Relaxed point defects in Y5Ni2Sn (I4/mcm)

Each is one defect in a periodic cell, named by the atoms that it adds and removes. Nearby atoms may have rearranged, and its site needn't be the most stable one. Unless it was free, the lattice is the bulk crystal's, which may come from another functional.

One interstitial H atom (HNi4Sn2Y10), relaxed in r2SCAN with the lattice free:
17
Lattice="-7.6703 0 0 -7.6703 -7.6703 0 19.1759 19.1758 6.6985" pbc="T T T"
Y -2.633 -1.208 1.739
Y -5.033 1.192 1.739
Y -1.21 2.616 1.785
Y 1.214 5.039 1.785
Sn -3.833 3.827 3.281
H 0.002 3.827 3.281
Sn 0.002 7.662 3.281
Y 2.637 6.463 4.822
Y 5.037 8.862 4.822
Y 8.884 10.286 4.776
Y 6.461 12.709 4.776
Y 3.837 11.498 6.63
Ni 8.66 12.485 6.621
Ni 12.495 14.345 6.639
Y 7.672 15.333 6.63
Ni 10.52 16.32 6.639
Ni 14.355 18.18 6.621
